Tetragonal Cd3W2N6 from first principles

This crystal was derived from Ca3W2N6 (C2; itself a constructed crystal) by replacing Ca by Cd.

r2SCAN: meta-GGA DFT (VASP), gave the structure
PBEsol: plane-wave DFT (VASP), relaxed for itself
PET-MAD-S 1.6: machine-learned potential, relaxed for itself

Computing times, on virtual CPUs of a shared Intel Xeon server
Method | k-points | One run
r2SCAN (VASP) | 8×8×8 | 3.5 min on 4 CPUs
PBEsol (VASP) | 8×8×8 | 2.3 min on 2 CPUs
TASK (VASP) | 8×8×8 | 3.5 min on 2 CPUs
PET-MAD-S 1.6 | n/a | under 1 s on 1 CPU
One run is the wall time to compute the 11-atom cell from scratch, at fixed geometry with those k-points, plus any analysis of its bands, orbitals and charges, which differs between methods.

A machine-learned potential finds that this structure, once disturbed, distorts and gains at least 64 meV per atom. The density of states is a broadened average over interpolated bands, and can be 20% or more from the value at the Fermi level itself.

data_Cd3W2N6
_symmetry_space_group_name_H-M 'I4/mmm'
_symmetry_Int_Tables_number 139
_cell_length_a 3.918
_cell_length_b 3.918
_cell_length_c 18.985
_cell_angle_alpha 90
_cell_angle_beta 90
_cell_angle_gamma 90
loop_
_atom_site_label
_atom_site_fract_x
_atom_site_fract_y
_atom_site_fract_z
N1 0 0.5 0.0868
N2 0 0 0.295
Cd1 0 0 0
Cd2 0 0 0.1806
W1 0 0 0.3889

Method | Formation energy (eV/atom) | Volume per atom (Å³) | Density of states within 0.4 eV of E_F (states/eV per atom)
r2SCAN | 0.065 | 13.25 | 0.11
PBEsol | 0.132 | 13.08 | 0.14
PET-MAD-S 1.6 | 0.019 | 13.10 | n/a

It has no band gap in r2SCAN, and the states at the Fermi level are mainly N p and W d.

At 0 K, PET-MAD-S 1.6 finds it unstable, with imaginary vibration at the zone centre (down to 183i cm⁻¹). In r2SCAN it is unstable against its elements.